Relaxed surfaces of Co3Zn4 (P-3m1)

Miller indices refer to the conventional cell with roughly a = 2.5 Å, c = 15.7 Å. A slab's termination, or an adsorbate's site, needn't be the most stable one. Unless it was free, the lattice is the bulk crystal's, which may come from another functional.

A (0001) slab (6 Co and 8 Zn atoms), relaxed in r2SCAN:
14
Lattice="2.5949 0 0 -1.2975 2.2473 0 0 0 41.6488" pbc="T T F"
Zn 1.297 0.749 6.897
Zn 0 1.498 9.33
Co 1.297 0.749 11.429
Co 0 0 13.382
Co 0 1.498 15.333
Zn 1.297 0.749 17.405
Zn 0 1.498 19.688
Zn 1.297 0.749 21.961
Zn 0 1.498 24.244
Co 1.297 0.749 26.316
Co 0 0 28.267
Co 0 1.498 30.22
Zn 1.297 0.749 32.319
Zn 0 1.498 34.752

A (0001) slab with C added as an adsorbate (1 C, 42 Co and 56 Zn atoms, net moment 0.4 μB), relaxed in r2SCAN with the first 49 atoms held:
99
Lattice="-1.2975 6.7419 0 -6.4874 2.2473 0 0 0 41.6488" pbc="T T F"
Zn -1.297 0.749 5.647
Zn -5.19 2.996 5.647
Zn -2.595 2.996 5.647
Zn -6.487 5.244 5.647
Zn -3.892 5.244 5.647
Zn -1.297 5.244 5.647
Zn -5.19 7.491 5.647
Zn -2.595 1.498 8.08
Zn -6.487 3.745 8.08
Zn -3.892 3.745 8.08
Zn -1.297 3.745 8.08
Zn -5.19 5.993 8.08
Zn -2.595 5.993 8.08
Zn -6.487 8.24 8.08
Co -1.297 0.749 10.179
Co -5.19 2.996 10.179
Co -2.595 2.996 10.179
Co -6.487 5.244 10.179
Co -3.892 5.244 10.179
Co -1.297 5.244 10.179
Co -5.19 7.491 10.179
Co 0 0 12.132
Co -3.892 2.247 12.132
Co -1.297 2.247 12.132
Co -5.19 4.495 12.132
Co -2.595 4.495 12.132
Co -6.487 6.742 12.132
Co -3.892 6.742 12.132
Co -2.595 1.498 14.083
Co -6.487 3.745 14.083
Co -3.892 3.745 14.083
Co -1.297 3.745 14.083
Co -5.19 5.993 14.083
Co -2.595 5.993 14.083
Co -6.487 8.24 14.083
Zn -1.297 0.749 16.155
Zn -5.19 2.996 16.155
Zn -2.595 2.996 16.155
Zn -6.487 5.244 16.155
Zn -3.892 5.244 16.155
Zn -1.297 5.244 16.155
Zn -5.19 7.491 16.155
Zn -2.595 1.498 18.438
Zn -6.487 3.745 18.438
Zn -3.892 3.745 18.438
Zn -1.297 3.745 18.438
Zn -5.19 5.993 18.438
Zn -2.595 5.993 18.438
Zn -6.487 8.24 18.438
Zn -1.298 0.749 20.735
Zn -5.191 2.996 20.735
Zn -2.595 2.996 20.735
Zn -6.488 5.243 20.733
Zn -3.893 5.244 20.738
Zn -1.298 5.243 20.736
Zn -5.191 7.491 20.735
Zn -2.595 1.498 23.019
Zn -6.488 3.746 23.019
Zn -3.892 3.744 23.019
Zn -1.298 3.746 23.02
Zn -5.192 5.991 23.021
Zn -2.596 5.993 23.025
Zn -6.487 8.24 23.02
Co -1.3 0.754 25.099
Co -5.19 2.997 25.096
Co -2.594 2.994 25.096
Co -6.493 5.242 25.097
Co -3.894 5.238 25.097
Co -1.295 5.245 25.098
Co -5.191 7.486 25.094
Co -0.006 0.013 27.047
Co -3.894 2.239 27.039
Co -2.584 4.488 27.047
Co -3.895 6.732 27.045
Co -1.302 2.251 27.068
Co -5.196 4.495 27.05
Co -6.486 6.738 27.053
Co -2.614 1.483 29.005
Co -6.486 3.74 29.022
Co -3.887 3.737 28.981
Co -1.289 3.759 29.031
Co -5.192 5.981 29.007
Co -2.6 5.985 28.991
Co -6.501 8.245 28.986
Zn -1.299 0.735 31.085
Zn -5.178 2.997 31.088
Zn -2.607 2.988 31.067
Zn -3.905 5.231 31.091
Zn -1.3 5.266 31.144
Zn -5.226 7.452 31.071
Zn -6.518 5.216 31.159
Zn -4.614 1.601 33.386
Zn -3.679 3.891 33.404
Zn -2.729 6.2 33.361
Zn -1.975 1.927 33.458
Zn -5.265 5.924 33.535
Zn -6.08 3.289 34.33
Zn -1.267 4.505 34.338
C -6.867 5.046 34.351

A (0001) slab with C added as an adsorbate (1 C, 42 Co and 56 Zn atoms, net moment 0.8 μB), relaxed in r2SCAN with the first 49 atoms held:
99
Lattice="-1.2975 6.7419 0 -6.4874 2.2473 0 0 0 41.6488" pbc="T T F"
Zn -1.297 0.749 5.647
Zn -5.19 2.996 5.647
Zn -2.595 2.996 5.647
Zn -6.487 5.244 5.647
Zn -3.892 5.244 5.647
Zn -1.297 5.244 5.647
Zn -5.19 7.491 5.647
Zn -2.595 1.498 8.08
Zn -6.487 3.745 8.08
Zn -3.892 3.745 8.08
Zn -1.297 3.745 8.08
Zn -5.19 5.993 8.08
Zn -2.595 5.993 8.08
Zn -6.487 8.24 8.08
Co -1.297 0.749 10.179
Co -5.19 2.996 10.179
Co -2.595 2.996 10.179
Co -6.487 5.244 10.179
Co -3.892 5.244 10.179
Co -1.297 5.244 10.179
Co -5.19 7.491 10.179
Co 0 0 12.132
Co -3.892 2.247 12.132
Co -1.297 2.247 12.132
Co -5.19 4.495 12.132
Co -2.595 4.495 12.132
Co -6.487 6.742 12.132
Co -3.892 6.742 12.132
Co -2.595 1.498 14.083
Co -6.487 3.745 14.083
Co -3.892 3.745 14.083
Co -1.297 3.745 14.083
Co -5.19 5.993 14.083
Co -2.595 5.993 14.083
Co -6.487 8.24 14.083
Zn -1.297 0.749 16.155
Zn -5.19 2.996 16.155
Zn -2.595 2.996 16.155
Zn -6.487 5.244 16.155
Zn -3.892 5.244 16.155
Zn -1.297 5.244 16.155
Zn -5.19 7.491 16.155
Zn -2.595 1.498 18.438
Zn -6.487 3.745 18.438
Zn -3.892 3.745 18.438
Zn -1.297 3.745 18.438
Zn -5.19 5.993 18.438
Zn -2.595 5.993 18.438
Zn -6.487 8.24 18.438
Zn -1.297 0.749 20.731
Zn -5.19 2.997 20.734
Zn -2.595 2.996 20.734
Zn -6.488 5.243 20.732
Zn -3.892 5.244 20.734
Zn -1.298 5.244 20.732
Zn -5.189 7.491 20.732
Zn -2.594 1.498 23.016
Zn -6.488 3.744 23.016
Zn -3.892 3.745 23.021
Zn -1.298 3.746 23.014
Zn -5.19 5.993 23.014
Zn -2.596 5.994 23.016
Zn -6.487 8.24 23.014
Co -1.297 0.749 25.093
Co -5.192 2.992 25.093
Co -2.59 2.997 25.093
Co -6.489 5.242 25.09
Co -3.895 5.247 25.093
Co -1.298 5.246 25.09
Co -5.188 7.49 25.09
Co -3.881 2.247 27.041
Co -5.196 4.484 27.041
Co -2.601 4.505 27.041
Co -6.487 6.742 27.036
Co -1.291 2.245 27.053
Co -3.894 6.748 27.053
Co -1.302 6.737 27.053
Co -2.591 1.505 29.013
Co -6.483 3.739 29.013
Co -3.892 3.745 28.989
Co -1.302 3.762 28.99
Co -5.202 5.981 28.99
Co -2.603 5.992 29.013
Co -6.471 8.236 28.99
Zn -1.297 0.749 31.136
Zn -5.19 2.998 31.106
Zn -2.596 2.996 31.106
Zn -6.521 5.232 31.085
Zn -3.891 5.243 31.106
Zn -1.291 5.278 31.085
Zn -5.163 7.468 31.085
Zn -3.892 3.745 33.368
Zn -1.289 3.691 33.357
Zn -5.147 6.028 33.357
Zn -6.539 8.26 33.357
Zn -2.863 1.614 34.116
Zn -6.253 3.92 34.116
Zn -2.561 5.703 34.116
C -1.297 0.749 34.804

A (0001) slab with O added as an adsorbate (42 Co, 1 O and 56 Zn atoms, net moment 0.2 μB), relaxed in r2SCAN with the first 49 atoms held:
99
Lattice="-1.2975 6.7419 0 -6.4874 2.2473 0 0 0 41.6488" pbc="T T F"
Zn -1.297 0.749 5.647
Zn -5.19 2.996 5.647
Zn -2.595 2.996 5.647
Zn -6.487 5.244 5.647
Zn -3.892 5.244 5.647
Zn -1.297 5.244 5.647
Zn -5.19 7.491 5.647
Zn -2.595 1.498 8.08
Zn -6.487 3.745 8.08
Zn -3.892 3.745 8.08
Zn -1.297 3.745 8.08
Zn -5.19 5.993 8.08
Zn -2.595 5.993 8.08
Zn -6.487 8.24 8.08
Co -1.297 0.749 10.179
Co -5.19 2.996 10.179
Co -2.595 2.996 10.179
Co -6.487 5.244 10.179
Co -3.892 5.244 10.179
Co -1.297 5.244 10.179
Co -5.19 7.491 10.179
Co 0 0 12.132
Co -3.892 2.247 12.132
Co -1.297 2.247 12.132
Co -5.19 4.495 12.132
Co -2.595 4.495 12.132
Co -6.487 6.742 12.132
Co -3.892 6.742 12.132
Co -2.595 1.498 14.083
Co -6.487 3.745 14.083
Co -3.892 3.745 14.083
Co -1.297 3.745 14.083
Co -5.19 5.993 14.083
Co -2.595 5.993 14.083
Co -6.487 8.24 14.083
Zn -1.297 0.749 16.155
Zn -5.19 2.996 16.155
Zn -2.595 2.996 16.155
Zn -6.487 5.244 16.155
Zn -3.892 5.244 16.155
Zn -1.297 5.244 16.155
Zn -5.19 7.491 16.155
Zn -2.595 1.498 18.438
Zn -6.487 3.745 18.438
Zn -3.892 3.745 18.438
Zn -1.297 3.745 18.438
Zn -5.19 5.993 18.438
Zn -2.595 5.993 18.438
Zn -6.487 8.24 18.438
Zn -1.3 0.749 20.735
Zn -5.193 2.997 20.734
Zn -2.597 2.996 20.734
Zn -6.49 5.243 20.732
Zn -3.895 5.244 20.735
Zn -1.3 5.243 20.735
Zn -5.193 7.49 20.734
Zn -2.6 1.497 23.018
Zn -6.491 3.746 23.018
Zn -3.896 3.745 23.018
Zn -1.302 3.744 23.018
Zn -5.196 5.993 23.018
Zn -2.6 5.992 23.022
Zn -6.493 8.24 23.018
Co -1.302 0.752 25.094
Co -5.194 2.998 25.095
Co -2.6 2.994 25.095
Co -6.493 5.243 25.096
Co -3.902 5.243 25.094
Co -1.302 5.24 25.094
Co -5.198 7.491 25.095
Co -2.601 4.494 27.042
Co -3.899 6.74 27.042
Co -1.305 6.742 27.042
Co -3.899 2.247 27.051
Co -1.305 2.249 27.058
Co -5.198 4.492 27.058
Co -6.492 6.741 27.058
Co -2.609 1.487 29.003
Co -6.502 3.726 29.005
Co -3.887 3.744 29.003
Co -1.317 3.761 29.005
Co -5.177 5.995 29.005
Co -2.602 5.992 28.99
Co -6.5 8.25 29.003
Zn -6.495 5.243 31.038
Zn -1.295 0.74 31.128
Zn -5.189 3.031 31.105
Zn -2.576 2.971 31.105
Zn -1.317 5.238 31.128
Zn -3.898 5.256 31.128
Zn -5.232 7.48 31.105
Zn -2.608 1.501 33.371
Zn -3.9 3.739 33.371
Zn -6.49 8.244 33.371
Zn -2.603 5.993 33.459
Zn -6.471 3.535 33.967
Zn -1.5 3.83 33.967
Zn -5.027 6.119 33.965
O -6.495 5.244 34.769

A (0001) slab with O added as an adsorbate (42 Co, 1 O and 56 Zn atoms, net moment 0.1 μB), relaxed in r2SCAN with the first 49 atoms held:
99
Lattice="-1.2975 6.7419 0 -6.4874 2.2473 0 0 0 41.6488" pbc="T T F"
Zn -1.297 0.749 5.647
Zn -5.19 2.996 5.647
Zn -2.595 2.996 5.647
Zn -6.487 5.244 5.647
Zn -3.892 5.244 5.647
Zn -1.297 5.244 5.647
Zn -5.19 7.491 5.647
Zn -2.595 1.498 8.08
Zn -6.487 3.745 8.08
Zn -3.892 3.745 8.08
Zn -1.297 3.745 8.08
Zn -5.19 5.993 8.08
Zn -2.595 5.993 8.08
Zn -6.487 8.24 8.08
Co -1.297 0.749 10.179
Co -5.19 2.996 10.179
Co -2.595 2.996 10.179
Co -6.487 5.244 10.179
Co -3.892 5.244 10.179
Co -1.297 5.244 10.179
Co -5.19 7.491 10.179
Co 0 0 12.132
Co -3.892 2.247 12.132
Co -1.297 2.247 12.132
Co -5.19 4.495 12.132
Co -2.595 4.495 12.132
Co -6.487 6.742 12.132
Co -3.892 6.742 12.132
Co -2.595 1.498 14.083
Co -6.487 3.745 14.083
Co -3.892 3.745 14.083
Co -1.297 3.745 14.083
Co -5.19 5.993 14.083
Co -2.595 5.993 14.083
Co -6.487 8.24 14.083
Zn -1.297 0.749 16.155
Zn -5.19 2.996 16.155
Zn -2.595 2.996 16.155
Zn -6.487 5.244 16.155
Zn -3.892 5.244 16.155
Zn -1.297 5.244 16.155
Zn -5.19 7.491 16.155
Zn -2.595 1.498 18.438
Zn -6.487 3.745 18.438
Zn -3.892 3.745 18.438
Zn -1.297 3.745 18.438
Zn -5.19 5.993 18.438
Zn -2.595 5.993 18.438
Zn -6.487 8.24 18.438
Zn -1.297 0.749 20.734
Zn -5.19 2.996 20.734
Zn -2.595 2.996 20.735
Zn -6.487 5.244 20.734
Zn -3.892 5.244 20.734
Zn -1.297 5.244 20.734
Zn -5.19 7.491 20.734
Zn -2.595 1.498 23.019
Zn -6.487 3.745 23.019
Zn -3.893 3.745 23.019
Zn -1.298 3.746 23.019
Zn -5.19 5.993 23.019
Zn -2.595 5.993 23.019
Zn -6.488 8.24 23.019
Co -1.294 0.75 25.096
Co -5.191 2.993 25.096
Co -2.595 2.996 25.097
Co -6.488 5.245 25.094
Co -3.893 5.243 25.094
Co -1.3 5.246 25.096
Co -5.189 7.491 25.094
Co -5.197 4.491 27.044
Co -6.487 6.749 27.044
Co -3.886 6.738 27.044
Co 0 0 27.061
Co -3.892 2.244 27.052
Co -1.295 2.249 27.052
Co -2.598 4.496 27.052
Co -2.58 1.49 28.998
Co -6.483 3.747 29.019
Co -3.907 3.736 28.998
Co -1.298 3.763 28.998
Co -5.19 5.993 28.971
Co -2.598 5.996 29.019
Co -6.489 8.235 29.019
Zn -2.595 2.996 31.055
Zn -6.473 5.252 31.063
Zn -3.907 5.252 31.063
Zn -5.19 7.474 31.063
Zn -1.282 0.76 31.173
Zn -5.189 2.978 31.173
Zn -1.314 5.252 31.173
Zn -2.619 1.51 33.378
Zn -1.296 3.718 33.378
Zn -3.87 3.76 33.378
Zn -5.19 5.993 33.47
Zn -6.522 3.923 33.979
Zn -2.732 5.874 33.979
Zn -6.317 8.181 33.979
O 0 0 34.864

A (0001) slab (42 Co and 56 Zn atoms, net moment 0.1 μB), relaxed in r2SCAN with the first 49 atoms held:
98
Lattice="-1.2975 6.7419 0 -6.4874 2.2473 0 0 0 41.6488" pbc="T T F"
Zn -1.297 0.749 5.647
Zn -5.19 2.996 5.647
Zn -2.595 2.996 5.647
Zn -6.487 5.244 5.647
Zn -3.892 5.244 5.647
Zn -1.297 5.244 5.647
Zn -5.19 7.491 5.647
Zn -2.595 1.498 8.08
Zn -6.487 3.745 8.08
Zn -3.892 3.745 8.08
Zn -1.297 3.745 8.08
Zn -5.19 5.993 8.08
Zn -2.595 5.993 8.08
Zn -6.487 8.24 8.08
Co -1.297 0.749 10.179
Co -5.19 2.996 10.179
Co -2.595 2.996 10.179
Co -6.487 5.244 10.179
Co -3.892 5.244 10.179
Co -1.297 5.244 10.179
Co -5.19 7.491 10.179
Co 0 0 12.132
Co -3.892 2.247 12.132
Co -1.297 2.247 12.132
Co -5.19 4.495 12.132
Co -2.595 4.495 12.132
Co -6.487 6.742 12.132
Co -3.892 6.742 12.132
Co -2.595 1.498 14.083
Co -6.487 3.745 14.083
Co -3.892 3.745 14.083
Co -1.297 3.745 14.083
Co -5.19 5.993 14.083
Co -2.595 5.993 14.083
Co -6.487 8.24 14.083
Zn -1.297 0.749 16.155
Zn -5.19 2.996 16.155
Zn -2.595 2.996 16.155
Zn -6.487 5.244 16.155
Zn -3.892 5.244 16.155
Zn -1.297 5.244 16.155
Zn -5.19 7.491 16.155
Zn -2.595 1.498 18.438
Zn -6.487 3.745 18.438
Zn -3.892 3.745 18.438
Zn -1.297 3.745 18.438
Zn -5.19 5.993 18.438
Zn -2.595 5.993 18.438
Zn -6.487 8.24 18.438
Zn -1.297 0.749 20.743
Zn -5.189 2.996 20.743
Zn -2.594 2.996 20.743
Zn -6.487 5.243 20.743
Zn -3.892 5.243 20.743
Zn -1.297 5.243 20.743
Zn -5.189 7.49 20.743
Zn -2.594 1.497 23.037
Zn -6.486 3.745 23.037
Zn -3.891 3.744 23.037
Zn -1.296 3.744 23.037
Zn -5.189 5.992 23.037
Zn -2.594 5.992 23.037
Zn -6.486 8.239 23.037
Co -1.296 0.748 25.118
Co -5.189 2.995 25.118
Co -2.594 2.995 25.118
Co -6.486 5.243 25.119
Co -3.892 5.243 25.118
Co -1.296 5.242 25.118
Co -5.189 7.49 25.118
Co -3.891 2.246 27.074
Co -1.296 2.246 27.075
Co -5.189 4.494 27.075
Co -2.594 4.493 27.074
Co -6.487 6.741 27.075
Co -3.891 6.741 27.074
Co -7.784 8.988 27.074
Co -2.594 1.497 29.028
Co -6.487 3.743 29.028
Co -3.892 3.744 29.028
Co -1.298 3.745 29.028
Co -5.188 5.992 29.028
Co -2.594 5.992 29.028
Co -6.486 8.239 29.028
Zn -1.295 0.748 31.13
Zn -5.189 2.994 31.13
Zn -2.595 2.996 31.13
Zn -6.487 5.243 31.126
Zn -3.892 5.244 31.13
Zn -1.297 5.241 31.13
Zn -5.188 7.49 31.13
Zn -6.486 3.744 33.549
Zn -1.297 3.744 33.549
Zn -5.189 5.993 33.549
Zn -2.594 5.992 33.549
Zn -2.594 1.497 33.551
Zn -3.892 3.745 33.551
Zn -6.486 8.239 33.551
